Relaxed point defects in Ba2Ti3O8 (C2/m)

Each is one defect in a periodic cell, named by the atoms that it adds and removes. Nearby atoms may have rearranged, and its site needn't be the most stable one. Unless it was free, the lattice is the bulk crystal's, which may come from another functional.

Ba in place of one O atom (Ba11O39Ti15, charge +5, atomic moments summing to 0.9 μB), loosely relaxed in r2SCAN:
65
Lattice="-7.98 -3.0911 4.8628 2.7188 -3.0911 9.7548 -6.2262 9.2733 -0.0097" pbc="T T T"
O -1.204 1.275 0.579
O -5.785 3.011 1.83
Ti -7.061 4.68 2.245
O -5.787 6.118 2.187
O -8.294 6.106 2.273
O -2.101 2.951 2.421
Ti -6.994 7.513 2.401
Ti -0.777 1.372 2.462
O -2.204 -0.068 2.86
Ba -10.309 6.138 3.792
Ba -4.17 3.118 3.981
O -6.662 4.47 4.082
O -6.52 -1.834 4.325
O -0.61 -1.514 4.294
O -0.611 1.285 4.348
O -6.591 1.853 4.254
Ti -1.993 -0.092 4.707
Ti -7.897 3.165 4.653
O -3.18 5.071 5.32
O -3.116 1.262 5.447
O -9.308 4.389 5.371
O -3.13 -1.401 5.5
Ba -11.739 2.994 5.506
O -9.045 1.826 5.629
Ba -5.511 0.065 5.68
Ba -5.798 5.864 5.924
O -7.137 3.504 6.573
O -1.249 0.017 6.778
O -7.509 -3.166 6.882
Ti -2.461 1.904 7.138
O -3.779 3.255 7.128
Ti -8.672 4.319 7.138
Ti -2.441 -1.296 7.341
Ti -8.781 1.101 7.27
O -7.495 -0.197 7.361
O -8.325 6.112 7.362
O -10.383 3.703 7.785
O -3.888 6.233 7.796
Ba -5.099 -3.097 7.875
O -4.094 -0.649 7.859
Ba -5.679 3.062 8.794
O -2.494 1.363 8.877
O -8.556 1.995 8.893
O -8.186 4.115 9.122
O -1.983 -1.213 9.196
Ba 0.329 0.062 9.214
Ti -3.562 -0.171 9.717
Ti -10.017 3.305 9.664
Ti -3.498 6.131 9.694
O -4.806 1.177 10.187
O -4.75 -4.524 10.288
O -4.822 -1.535 10.307
O -4.712 4.834 10.283
Ba -7.262 0.234 10.353
Ba -1.02 -3.197 10.519
Ba -6.899 -3.156 10.556
O -9.362 3.179 11.571
O -9.223 0.173 11.977
Ti -10.564 1.656 12.102
O -2.997 -3.078 12.178
Ti -4.25 -1.639 12.199
Ti -4.209 -4.518 12.322
O -5.473 -3.092 12.597
O -5.683 -0.037 12.589
O -10.136 1.747 13.94

Ti in place of one O atom (Ba10O39Ti16, charge +2), loosely relaxed in r2SCAN:
65
Lattice="-7.98 -3.0911 4.8628 2.7188 -3.0911 9.7548 -6.2262 9.2733 -0.0097" pbc="T T T"
O -7.033 8.017 0.788
O -5.946 3.121 2.005
O -8.454 6.23 2.281
O -2.292 3.139 2.478
Ti -7.138 4.603 2.487
Ti -7.224 7.508 2.529
Ti -1.079 1.805 2.597
O -5.933 6.084 2.577
O -2.145 -0.018 2.922
Ba -10.549 5.873 3.439
O -6.455 -1.782 4.044
Ba -4.365 2.923 4.092
O -6.991 1.69 4.195
O -0.454 -1.333 4.325
O -6.719 4.321 4.37
Ti -8.15 3.15 4.838
Ti -1.838 -0.082 4.891
O -3.272 4.807 5.339
O -3.233 1.086 5.436
O -3.057 -1.622 5.508
O -9.46 1.903 5.485
O -9.327 4.653 5.583
O -8.783 -1.754 5.687
Ba -5.623 6.132 5.736
Ba -5.701 -0.064 5.793
Ba -11.926 3.15 5.835
Ti -10.252 6.194 6.232
O -5.854 -3.105 6.333
O -1.307 0.034 6.821
O -7.556 3.006 6.846
Ti -2.682 4.361 7.129
Ti -2.68 1.515 7.28
Ti -8.853 1.593 7.322
O -3.975 2.98 7.29
O -7.695 0.07 7.417
Ti -2.386 -1.502 7.544
O -7.539 6.175 7.539
Ti -8.625 4.607 7.557
O -10.145 3.137 7.791
O -3.891 -0.074 7.857
O -4.074 6.407 7.936
Ba -6.065 -3.045 8.956
Ba 0.385 -0.027 9.03
Ba -5.844 3.239 9.026
O -2.231 1.401 9.119
O -8.526 -1.794 9.209
O -8.532 1.774 9.205
O -2.122 -1.225 9.394
O -8.488 4.379 9.388
Ti -9.924 3.003 9.672
Ti -3.55 0.068 9.759
O -11.208 4.383 10.234
O -4.856 -1.281 10.299
O -4.808 1.375 10.32
Ba -7.255 0.003 10.47
Ba -0.963 -3.103 10.59
O -9.583 2.997 11.565
O -9.441 -0.073 11.831
O -3.167 -3.097 11.926
Ti -4.488 -4.596 12.038
O -5.691 -3.103 12.145
Ti -4.362 -1.742 12.098
O -5.98 0.393 12.773
O -10.225 1.638 13.778
Ti -11.211 3.147 14.45

Ti in place of one O atom (Ba10O39Ti16, charge +4), loosely relaxed in r2SCAN:
65
Lattice="-7.98 -3.0911 4.8628 2.7188 -3.0911 9.7548 -6.2262 9.2733 -0.0097" pbc="T T T"
O -7.215 8.01 0.923
O -0.902 1.283 0.962
O -5.815 2.871 1.88
Ti -7.029 4.245 2.307
O -5.687 5.747 2.283
O -8.461 5.766 2.355
Ti -7.079 6.881 2.442
Ti -1.162 0.014 2.522
O -2.813 0.116 3.141
O -0.479 -1.271 3.943
Ba -4.197 3.051 3.966
Ba -10.421 6.255 3.955
O -6.64 4.356 4.212
O -6.696 -1.773 4.281
O -6.707 1.706 4.26
Ti -7.94 3.125 4.816
Ti -1.809 0.089 5.06
O -2.909 -1.327 5.44
O -9.237 1.853 5.422
O -9.203 4.518 5.389
O -2.974 1.409 5.539
O -3.05 4.828 5.452
Ba -5.418 0.041 5.639
Ba -11.651 3.074 5.594
Ba -5.541 6.189 5.618
O -1.201 0.034 6.834
O -7.511 3.257 6.795
Ti -2.593 4.499 7.216
Ti -8.835 4.849 7.227
O -7.531 6.229 7.243
O -3.845 -2.987 7.3
Ti -2.53 -1.595 7.309
O -10.144 0.403 7.327
O -7.369 0.466 7.303
Ti -8.822 1.951 7.295
Ti -8.74 -0.69 7.351
Ti -2.578 1.662 7.452
O -3.831 3.092 7.491
O -3.868 -0.052 7.757
O -10.133 3.266 7.751
O -4.066 6.151 7.813
Ba -5.86 -3.157 8.804
O -8.409 -1.83 8.845
Ba 0.315 -0.077 9.039
Ba -5.942 3.136 8.961
O -2.128 -1.323 9.135
O -8.474 4.487 9.146
O -2.194 1.272 9.211
O -8.453 1.861 9.206
Ti -3.572 -0.146 9.624
Ti -9.696 3.162 9.775
O -4.8 1.186 10.212
O -4.814 -1.471 10.267
O -11.123 4.414 10.311
Ba -1.201 -3.071 10.539
Ba -7.265 -0.051 10.532
O -9.361 3.141 11.664
Ti -4.408 -4.565 12.123
O -3.175 -3.18 12.092
O -9.31 0.015 12.129
Ti -4.439 -1.752 12.2
O -5.693 -3.161 12.279
O -5.668 -0.128 12.624
O -10.142 1.803 14.018
Ti -11.418 3.066 14.355

Ti in place of one O atom (Ba10O39Ti16, charge +6), loosely relaxed in r2SCAN:
65
Lattice="-7.98 -3.0911 4.8628 2.7188 -3.0911 9.7548 -6.2262 9.2733 -0.0097" pbc="T T T"
O -6.832 7.966 0.816
O -5.824 3.141 2.027
O -8.253 6.241 2.256
O -2.205 3.096 2.432
Ti -7.036 4.654 2.569
Ti -7.038 7.509 2.564
O -5.788 6.092 2.732
O -2.02 0.003 2.919
O -8.656 3.568 3.045
Ba -10.342 5.918 3.359
O -6.337 -1.783 4.063
Ba -4.272 2.974 4.095
O -6.979 1.716 4.178
O -0.478 -1.355 4.442
O -6.712 4.346 4.441
Ti -1.655 0.074 4.812
Ti -8.098 3.073 4.767
Ti -13.743 6.211 4.807
O -3.245 4.841 5.393
O -3.094 1.144 5.468
O -9.41 1.912 5.509
O -8.792 -1.787 5.588
O -3.366 -1.631 5.608
O -9.566 4.704 5.647
Ba -5.641 0.048 5.714
Ba -11.928 3.044 5.812
Ba -5.576 6.139 5.817
Ti -10.475 6.193 6.219
O -6.071 -3.061 6.389
O -1.324 -0.126 6.806
O -7.604 3.143 6.825
Ti -8.964 -1.335 7.342
O -7.635 0.056 7.326
Ti -8.831 1.455 7.31
Ti -2.608 1.704 7.258
O -3.899 3.063 7.346
Ti -2.648 4.499 7.252
Ti -2.646 -1.211 7.544
Ti -8.844 4.341 7.554
O -3.439 -3.067 7.84
O -10.194 3.164 7.824
O -3.956 -0.027 7.886
O -3.852 6.222 7.914
Ba 0.412 -0.002 8.981
Ba -5.773 3.253 9.049
Ba -6.019 -3.066 9.079
O -2.181 1.352 9.071
O -8.546 1.75 9.132
O -8.412 -1.747 9.189
O -2.01 -1.268 9.238
O -8.245 4.398 9.231
Ti -9.921 2.94 9.773
Ti -3.452 0.136 9.904
O -4.736 -1.264 10.315
O -11.079 4.374 10.261
O -4.685 1.402 10.365
Ba -7.16 0.091 10.468
Ba -0.95 -3.063 10.667
O -9.424 3.001 11.549
O -9.391 -0.009 11.833
O -3.102 -3.103 11.978
Ti -4.413 -4.621 12.099
O -5.626 -3.145 12.136
Ti -4.318 -1.785 12.072
O -9.975 1.673 13.822

Ti in place of one O atom (Ba10O39Ti16, charge +3, atomic moments summing to 0.9 μB), loosely relaxed in r2SCAN:
65
Lattice="-7.98 -3.0911 4.8628 2.7188 -3.0911 9.7548 -6.2262 9.2733 -0.0097" pbc="T T T"
O -7.034 8.034 0.797
O -5.949 3.121 2.003
O -8.434 6.23 2.274
O -2.275 3.155 2.472
Ti -7.121 4.614 2.494
Ti -7.209 7.509 2.529
O -5.924 6.086 2.573
O -2.15 -0.008 2.935
Ba -10.542 5.771 3.385
O -6.421 -1.803 4.036
Ba -4.367 2.929 4.079
O -6.998 1.697 4.202
O -0.462 -1.338 4.331
O -6.732 4.331 4.37
Ti -13.914 6.242 4.697
Ti -8.137 3.118 4.807
Ti -1.817 -0.062 4.853
O -3.298 4.813 5.331
O -3.217 1.075 5.437
O -3.084 -1.622 5.533
O -9.45 1.914 5.499
O -9.359 4.672 5.617
O -8.746 -1.741 5.707
Ba -5.625 6.15 5.75
Ba -5.704 -0.073 5.784
Ba -11.925 3.14 5.821
Ti -10.262 6.205 6.194
O -5.852 -3.127 6.315
O -1.317 -0.014 6.827
O -7.577 3.056 6.863
Ti -2.686 4.342 7.109
Ti -2.682 1.507 7.276
Ti -8.862 1.601 7.345
O -3.976 2.954 7.261
O -7.684 0.095 7.434
Ti -9.034 -1.264 7.458
O -7.552 6.169 7.549
Ti -2.363 -1.493 7.574
Ti -8.619 4.592 7.578
O -10.151 3.188 7.789
O -3.883 -0.113 7.854
O -4.088 6.461 7.961
Ba -6.073 -3.059 8.953
Ba 0.415 -0.039 9.042
Ba -5.806 3.256 9.031
O -2.254 1.397 9.113
O -8.523 -1.791 9.221
O -8.582 1.77 9.21
O -2.101 -1.225 9.391
O -8.475 4.367 9.387
Ti -9.971 3.017 9.675
Ti -3.554 0.074 9.766
O -11.209 4.403 10.238
O -4.842 -1.295 10.29
O -4.81 1.366 10.32
Ba -7.238 0.011 10.451
Ba -0.965 -3.103 10.59
O -9.612 2.992 11.561
O -9.441 -0.087 11.82
O -3.163 -3.097 11.935
Ti -4.492 -4.595 12.054
Ti -4.362 -1.753 12.08
O -5.691 -3.09 12.151
O -5.995 0.404 12.79
O -10.268 1.616 13.76

Ti in place of one O atom (Ba10O39Ti16, charge +5, atomic moments summing to 0.9 μB), loosely relaxed in r2SCAN:
65
Lattice="-7.98 -3.0911 4.8628 2.7188 -3.0911 9.7548 -6.2262 9.2733 -0.0097" pbc="T T T"
O -0.866 1.28 1.03
O -7.263 8.036 0.952
Ti -7.036 4.191 2.324
O -5.629 5.686 2.26
O -8.38 5.774 2.386
Ti -6.971 6.83 2.374
Ti -1.28 0.022 2.52
O -2.894 0.15 3.162
O -0.504 -1.276 3.832
Ba -4.165 3.067 3.911
Ba -10.397 6.275 3.937
O -6.716 1.692 4.25
O -6.615 4.333 4.207
O -6.714 -1.761 4.29
Ti -7.926 3.118 4.835
Ti -1.831 0.136 5.11
O -2.891 -1.3 5.436
O -9.214 1.838 5.434
O -9.192 4.524 5.376
Ba -11.603 3.071 5.535
O -3.058 4.817 5.461
Ba -5.373 0.047 5.594
O -2.975 1.444 5.557
Ba -5.551 6.169 5.632
O -1.177 0.065 6.832
O -7.517 3.282 6.797
Ti -2.605 4.502 7.223
Ti -8.836 4.869 7.216
O -7.537 6.24 7.25
O -3.851 -2.968 7.277
Ti -2.546 -1.589 7.316
Ti -8.592 -0.634 7.339
O -10.043 0.373 7.337
O -7.277 0.531 7.319
Ti -8.845 1.998 7.311
Ti -2.595 1.679 7.5
O -3.839 3.105 7.528
O -10.16 3.265 7.74
O -3.867 -0.039 7.751
O -4.056 6.152 7.825
Ba -5.859 -3.182 8.771
O -8.43 -1.842 8.78
Ba -5.971 3.107 8.954
O -2.14 -1.312 9.127
Ba 0.31 -0.076 9.055
O -8.506 4.478 9.129
O -2.211 1.269 9.234
O -8.476 1.846 9.206
Ti -3.614 -0.163 9.627
Ti -9.713 3.155 9.795
O -4.812 1.179 10.228
O -4.844 -1.485 10.254
O -11.142 4.399 10.311
Ba -1.26 -3.086 10.513
Ba -7.278 -0.065 10.563
O -3.109 -0.264 11.625
O -9.368 3.133 11.668
Ti -4.439 -4.571 12.122
O -3.194 -3.198 12.092
Ti -4.447 -1.774 12.204
O -9.317 0.024 12.163
O -5.715 -3.175 12.278
O -5.68 -0.132 12.633
O -10.148 1.807 14.048
Ti -11.396 3.069 14.364

Ti in place of one Ba atom (Ba9O40Ti16, charge +2), loosely relaxed in r2SCAN:
65
Lattice="-7.98 -3.0911 4.8628 2.7188 -3.0911 9.7548 -6.2262 9.2733 -0.0097" pbc="T T T"
O -1.394 1.408 0.457
O -5.802 3.069 1.956
Ti -0.942 1.577 2.197
O -8.391 6.066 2.199
O -2.3 3.281 2.319
O -5.854 6.156 2.343
Ti -7.052 7.504 2.29
Ti -7.224 4.596 2.382
O -2.215 0.778 3.248
Ba -10.338 6.169 3.904
O -1.238 -1.48 4.06
Ba -4.224 3.173 4.061
O -6.624 1.847 4.347
O -6.734 4.537 4.265
O -6.672 -1.793 4.375
Ti -7.969 3.208 4.848
Ti -2.151 -0.079 4.992
O -9.114 1.763 5.476
O -9.343 4.437 5.51
O -3.128 5.011 5.464
Ba -5.564 6.627 5.515
O -3.358 -1.332 5.64
O -3.364 1.309 5.569
Ba -11.704 3.169 5.802
Ba -5.701 -0.004 5.91
O -1.249 0.31 6.545
O -7.798 -3.079 6.785
O -7.463 3.284 6.818
O -7.77 6.248 7.098
Ti -2.66 4.567 7.245
Ti -9.006 1.414 7.321
Ti -2.683 1.696 7.295
Ti -8.689 4.584 7.321
O -3.898 3.154 7.434
Ti -2.865 -1.739 7.47
O -7.752 -0.114 7.503
O -4.097 -3.088 7.781
O -10.06 3.072 7.837
O -3.952 6.335 7.782
O -3.882 0.017 7.89
Ba 0.272 0.141 8.812
Ba -5.998 2.965 8.996
O -2.075 -1.293 9.129
O -2.159 1.409 9.176
O -8.343 4.419 9.207
O -8.453 1.681 9.287
Ti -5.096 -3.096 9.435
O -6.804 -2.978 9.406
Ti -3.551 6.106 9.675
Ti -3.354 0.075 9.764
Ti -9.599 3.041 9.763
O -4.57 -1.56 10.309
O -4.857 1.096 10.275
O -10.937 4.604 10.288
O -4.93 4.888 10.256
Ba -7.235 -0.478 10.403
Ba -1.036 -3.035 10.661
O -9.348 3.173 11.709
O -9.404 0.057 11.927
Ti -4.346 -4.601 12.331
O -5.507 -3.055 12.336
O -2.995 -3.107 12.313
Ti -4.186 -1.696 12.322
O -5.729 0.054 12.699
O -10.251 1.745 14.014

One O vacancy (Ba12O47Ti18, net moment 2 μB), relaxed in r2SCAN:
77
Lattice="3.5075 0 -9.7451 -0.7887 9.2733 19.5 -0.7887 -9.2733 19.5" pbc="T T T"
O 3.267 -0.89 -5.434
O 2.461 0.44 -3.16
O 1.388 1.369 -0.685
O 1.366 -1.324 -0.599
Ba 2.454 -3.112 0.898
Ba 2.385 3.065 0.972
O 0.504 0.127 1.82
Ba 2.289 -0.009 3.893
Ba 0.716 -2.925 5.684
Ba 0.689 2.949 5.671
O 2.396 -6.2 7.318
O 2.369 0.021 7.361
O 2.255 6.181 7.535
O 2.197 -3.323 7.851
O 2.257 3.03 7.874
Ba 0.336 0.023 8.911
Ti 2.718 -3.177 9.726
O 1.397 -1.869 10.28
O 1.482 -4.498 10.362
O 1.361 1.858 10.385
O 1.688 4.515 10.611
Ti 1.713 -7.514 11.872
O 0.705 -0.102 12.083
Ti 2.117 1.22 12.066
O 0.491 -6.181 12.173
Ti 1.854 -1.671 12.155
Ti 2.064 7.966 12.168
Ti 1.858 -4.679 12.26
Ti 1.586 5.104 12.332
O 0.579 6.646 12.329
O 0.543 -3.059 12.726
O 0.143 3.913 12.843
O 2.021 1.84 13.784
O 2.302 4.503 14.007
O 2.271 -4.448 14.137
O 2.314 -1.781 14.1
Ti 0.813 3.277 14.539
Ti 1.022 -3.056 14.709
O -0.379 1.849 15.083
O -0.366 -4.372 15.197
O -0.312 -1.726 15.214
O -0.525 4.452 15.315
O 1.379 3.177 16.437
O 1.378 -3.072 16.603
O 1.39 -6.072 16.916
O 1.422 0.025 16.873
Ti 0.256 -7.516 16.998
Ti 0.02 -4.637 17.032
Ti 0.2 -1.307 17.049
Ti 0.07 1.582 16.991
O 1.333 6.182 16.975
Ti 0.059 4.597 17.112
Ti -0.006 7.446 17.146
O 0.632 1.766 18.786
O 0.581 -4.442 18.938
O 0.475 -1.724 18.879
O 0.541 4.394 18.977
Ti -0.654 3.003 19.583
Ba 1.695 0.068 20.325
O 0.037 2.461 21.249
O -0.316 -3.122 21.419
O -0.255 -0.218 21.926
O -0.381 6.463 22.009
O -0.415 -6.397 22.137
Ba 1.189 -3.122 23.515
Ba 1.205 3.183 23.479
Ba -0.086 0.128 25.102
O 1.586 -0.054 27.227
Ba -0.503 3.252 28.234
Ba -0.578 -3.134 28.527
O 0.677 1.466 29.598
O 0.677 -1.196 29.793
O -0.036 0.339 32.246
Ti 0.091 -0.039 34.225
O -1.098 1.379 34.596
O -1.01 -1.376 34.736
Ti -1.531 0.012 38.811

P in place of one Ti atom (Ba10O40PTi14, charge +1), loosely relaxed in r2SCAN:
65
Lattice="-7.98 -3.0911 4.8628 2.7188 -3.0911 9.7548 -6.2262 9.2733 -0.0097" pbc="T T T"
O -1.33 1.477 0.989
O -5.78 3.082 1.904
Ti -7.031 4.597 2.404
O -8.428 5.945 2.367
O -5.892 6.101 2.371
Ti -7.348 7.444 2.491
O -2.617 -0.739 3.125
O -0.72 1.31 3.761
Ba -10.407 6.22 3.949
Ba -4.112 3.082 3.98
O -6.559 -1.724 4.184
O -0.401 -1.291 4.218
O -6.697 1.736 4.266
O -6.674 4.383 4.279
Ti -1.907 -0.155 4.787
Ti -8.006 3.066 4.797
Ti -7.887 -2.884 4.873
O -3.033 1.265 5.382
O -9.323 1.781 5.436
O -9.281 4.431 5.454
O -3.068 4.817 5.51
O -3.071 -1.42 5.563
Ba -5.505 -0.021 5.727
Ba -11.788 3.125 5.658
Ba -5.503 6.175 5.7
O -7.295 -2.266 6.67
O -1.278 -0.005 6.724
O -7.558 3.078 6.817
P -8.567 -1.166 7.19
O -7.572 0.078 7.242
O -7.558 6.117 7.232
Ti -2.561 1.451 7.294
Ti -8.924 1.648 7.322
Ti -2.498 4.363 7.262
Ti -8.807 4.688 7.29
Ti -2.578 -1.716 7.376
O -9.878 -0.002 7.445
O -3.791 2.995 7.383
O -3.827 -3.135 7.47
O -3.845 0 7.781
O -10.173 3.029 7.82
O 1.969 -2.502 8.092
Ba -5.982 -3.098 8.832
Ba 0.327 -0.08 8.87
Ba -5.876 3.176 8.935
O -2.099 1.289 9.128
O -2.134 -1.349 9.17
O -8.373 1.802 9.224
O -8.442 4.426 9.193
Ti -3.501 -0.017 9.719
Ti -9.656 3.089 9.84
O -4.762 -1.347 10.23
O -4.767 1.295 10.23
O -11.078 4.397 10.322
Ba -7.235 -0.129 10.451
O -4.658 4.987 10.525
Ba -1.032 -3.079 10.66
O -9.37 3.067 11.699
O -3.179 -3.065 12.048
Ti -4.516 -4.493 12.148
O -5.679 -2.966 12.148
Ti -4.358 -1.619 12.148
O -9.239 -0.053 12.067
O -5.694 -0.017 12.644
O -10.346 1.819 13.963

P in place of one Ti atom (Ba10O40PTi14, charge -1), loosely relaxed in r2SCAN:
65
Lattice="-7.98 -3.0911 4.8628 2.7188 -3.0911 9.7548 -6.2262 9.2733 -0.0097" pbc="T T T"
O -1.368 1.288 0.707
O -5.812 2.954 1.939
P -1.102 1.613 2.245
Ti -6.846 7.365 2.281
Ti -7.134 4.522 2.409
O -5.747 5.877 2.355
O -8.311 6.016 2.405
O -2.22 0.679 2.984
Ba -4.132 3.059 3.923
Ba -10.417 6.225 3.919
O -0.632 -1.33 4.019
O -6.802 -1.814 4.348
O -6.677 1.74 4.33
O -6.644 4.362 4.301
Ti -1.73 0.144 4.903
Ti -7.972 3.11 4.907
O -3.018 -1.334 5.414
O -9.31 4.475 5.368
O -3.203 4.921 5.391
O -3.143 1.318 5.491
O -9.244 1.784 5.486
Ba -5.534 -0.051 5.738
Ba -11.718 3.172 5.656
Ba -5.618 6.24 5.66
O -13.385 5.403 6.507
O -7.613 3.283 6.826
O -1.449 -0.011 6.908
Ti -2.797 4.515 7.173
O -7.646 6.217 7.219
O -3.95 -3.019 7.309
Ti -2.663 -1.585 7.269
O -9.815 -0.047 7.301
Ti -2.61 1.608 7.35
Ti -8.954 4.797 7.261
Ti -8.633 1.566 7.367
O -3.954 3.069 7.385
O -7.113 0.72 7.543
O -3.975 -0.124 7.85
O -10.293 3.351 7.796
O -4.016 6.043 7.823
Ba -6.104 -2.995 8.741
Ba 0.232 0.011 8.936
Ba -6.018 3.057 8.883
O -2.155 -1.357 9.204
O -2.238 1.331 9.179
O -8.669 1.861 9.236
O -8.512 4.511 9.158
Ti -3.527 -0.136 9.741
Ti -9.883 3.283 9.671
Ti -3.412 5.968 9.714
O -8.228 -1.976 9.794
O -4.779 1.249 10.29
O -11.231 4.516 10.35
O -4.819 -1.426 10.352
O -4.904 4.848 10.354
Ba -7.265 0.127 10.522
Ba -1.094 -3.124 10.643
O -9.399 3.256 11.62
O -9.433 -0.023 11.977
Ti -4.418 -4.593 12.21
O -3.151 -3.166 12.193
Ti -4.414 -1.683 12.241
O -5.661 -3.102 12.374
O -5.694 -0.05 12.687
O -10.107 1.726 13.824

P in place of one Ti atom (Ba10O40PTi14, charge +1), relaxed in HSE06:
65
Lattice="-7.98 -3.0911 4.8628 2.7188 -3.0911 9.7548 -6.2262 9.2733 -0.0097" pbc="T T T"
O -1.331 1.479 0.987
O -5.783 3.084 1.903
Ti -7.019 4.603 2.412
O -8.413 5.944 2.383
O -5.894 6.096 2.366
Ti -7.35 7.441 2.498
O -2.622 -0.749 3.129
O -0.715 1.315 3.748
Ba -10.406 6.221 3.942
Ba -4.099 3.075 3.977
O -6.555 -1.735 4.172
O -0.396 -1.286 4.213
O -6.695 1.742 4.266
O -6.671 4.381 4.278
Ti -1.921 -0.168 4.784
Ti -8.001 3.066 4.805
Ti -7.881 -2.878 4.865
O -3.037 1.247 5.379
O -9.319 1.789 5.437
O -9.278 4.435 5.465
O -3.073 4.821 5.518
O -3.067 -1.426 5.57
Ba -5.505 -0.026 5.72
Ba -11.793 3.123 5.652
Ba -5.498 6.179 5.692
O -7.297 -2.254 6.665
O -1.289 -0.007 6.724
O -7.566 3.085 6.818
P -8.563 -1.158 7.18
O -7.571 0.084 7.231
O -7.567 6.119 7.219
Ti -2.565 1.441 7.295
Ti -8.927 1.645 7.32
Ti -2.494 4.346 7.253
Ti -8.807 4.697 7.29
Ti -2.584 -1.726 7.382
O -9.87 0.003 7.44
O -3.783 2.988 7.388
O -3.825 -3.134 7.481
O -3.847 -0.001 7.787
O -10.169 3.018 7.814
O 1.98 -2.491 8.1
Ba -5.981 -3.109 8.828
Ba 0.315 -0.072 8.885
Ba -5.876 3.17 8.935
O -2.108 1.287 9.119
O -2.144 -1.354 9.165
O -8.382 1.805 9.219
O -8.445 4.426 9.187
Ti -3.51 -0.016 9.724
Ti -9.653 3.089 9.839
O -4.771 -1.339 10.242
O -4.761 1.294 10.236
O -11.077 4.402 10.335
Ba -7.235 -0.099 10.448
O -4.649 4.986 10.543
Ba -1.037 -3.083 10.665
O -9.358 3.053 11.682
O -3.186 -3.058 12.043
O -9.245 -0.059 12.049
Ti -4.518 -4.48 12.148
O -5.67 -2.963 12.178
Ti -4.357 -1.621 12.158
O -5.682 -0.016 12.656
O -10.358 1.821 13.947

P in place of one Ti atom (Ba10O40PTi14, charge -1), loosely relaxed in HSE06:
65
Lattice="-7.98 -3.0911 4.8628 2.7188 -3.0911 9.7548 -6.2262 9.2733 -0.0097" pbc="T T T"
O -1.378 1.296 0.714
O -5.82 2.956 1.936
P -1.112 1.621 2.259
O -5.761 5.875 2.34
Ti -6.851 7.356 2.277
Ti -7.14 4.521 2.401
O -8.306 6.007 2.403
O -2.237 0.696 3
Ba -4.124 3.045 3.919
Ba -10.398 6.216 3.917
O -0.648 -1.338 4.005
O -6.799 -1.821 4.346
O -6.686 1.743 4.315
O -6.654 4.359 4.29
Ti -1.726 0.145 4.914
Ti -7.985 3.112 4.897
O -3.027 -1.331 5.427
O -9.313 4.475 5.374
O -3.19 4.915 5.398
O -3.13 1.322 5.505
O -9.237 1.792 5.49
Ba -5.539 -0.05 5.732
Ba -11.722 3.168 5.661
Ba -5.629 6.243 5.653
O -13.389 5.394 6.505
O -7.615 3.291 6.817
O -1.457 -0.015 6.91
Ti -2.784 4.518 7.171
O -7.655 6.225 7.207
O -3.94 -3.022 7.325
Ti -2.667 -1.582 7.267
O -9.814 -0.028 7.308
Ti -8.947 4.807 7.26
Ti -8.627 1.577 7.368
Ti -2.595 1.622 7.355
O -3.932 3.081 7.393
O -7.12 0.737 7.526
O -10.288 3.368 7.807
O -4.001 6.036 7.823
O -3.98 -0.131 7.859
Ba -6.102 -3.023 8.754
Ba 0.237 0.031 8.945
Ba -6.008 3.048 8.887
O -2.162 -1.353 9.203
O -2.24 1.332 9.17
O -8.662 1.871 9.23
O -8.511 4.515 9.152
Ti -3.531 -0.141 9.741
Ti -9.87 3.288 9.668
Ti -3.393 5.961 9.714
O -8.229 -2.002 9.803
O -4.787 1.237 10.291
O -4.819 -1.427 10.357
O -11.229 4.5 10.359
O -4.893 4.845 10.355
Ba -7.277 0.119 10.51
Ba -1.092 -3.123 10.637
O -9.396 3.265 11.618
O -9.434 -0.024 11.974
Ti -4.417 -4.595 12.209
O -3.167 -3.168 12.176
Ti -4.424 -1.692 12.238
O -5.654 -3.106 12.382
O -5.698 -0.048 12.685
O -10.103 1.725 13.823

P in place of one Ti atom (Ba10O40PTi14, atomic moments summing to 0.9 μB), loosely relaxed in HSE06:
65
Lattice="-7.98 -3.0911 4.8628 2.7188 -3.0911 9.7548 -6.2262 9.2733 -0.0097" pbc="T T T"
O -1.325 1.475 0.948
O -5.782 3.099 1.888
Ti -7.03 4.594 2.403
O -8.435 5.946 2.414
O -5.913 6.091 2.358
O -1.893 3.061 2.548
Ti -7.37 7.441 2.506
O -2.623 -0.717 3.144
O -0.731 1.314 3.73
Ba -4.093 3.113 3.949
Ba -10.391 6.269 4.009
O -6.566 -1.689 4.193
O -0.399 -1.292 4.21
O -6.674 1.713 4.224
O -6.67 4.355 4.26
Ti -1.878 -0.084 4.788
Ti -8.009 3.024 4.79
Ti -7.862 -2.875 4.884
O -3.122 1.254 5.368
O -9.333 1.753 5.408
O -9.264 4.391 5.406
O -3.089 4.818 5.544
O -2.89 -1.4 5.639
Ba -5.501 0.005 5.749
Ba -11.779 3.115 5.668
Ba -5.561 6.149 5.718
O -1.066 0.45 6.563
O -7.314 -2.27 6.676
O -7.517 2.947 6.776
P -8.591 -1.154 7.159
O -7.573 0.062 7.215
Ti -2.51 1.502 7.265
Ti -8.898 1.64 7.313
Ti -2.533 4.417 7.305
Ti -8.835 4.578 7.29
O -7.549 6.173 7.312
Ti -2.69 -1.884 7.446
O -3.784 3.043 7.428
O -3.966 -3.142 7.454
O -3.789 0.032 7.765
O -10.213 2.917 7.839
O 2.028 -2.565 8.07
Ba 0.293 -0.089 8.837
Ba -6.031 -3.118 8.882
Ba -5.901 3.145 8.937
O -2.08 1.301 9.101
O -2.161 -1.348 9.193
O -8.389 1.762 9.23
O -8.453 4.373 9.227
Ti -3.5 0.008 9.687
Ti -9.672 3.061 9.838
O -4.769 -1.325 10.218
O -4.771 1.299 10.233
O -11.093 4.378 10.326
Ba -7.293 -0.172 10.489
O -4.664 4.978 10.547
Ba -1.028 -3.096 10.633
O -9.375 3.084 11.708
O -3.181 -3.075 11.997
Ti -4.498 -4.503 12.134
Ti -4.35 -1.631 12.121
O -9.251 0.066 12.101
O -5.661 -2.986 12.153
O -5.675 -0.052 12.631
O -10.307 1.862 14.029
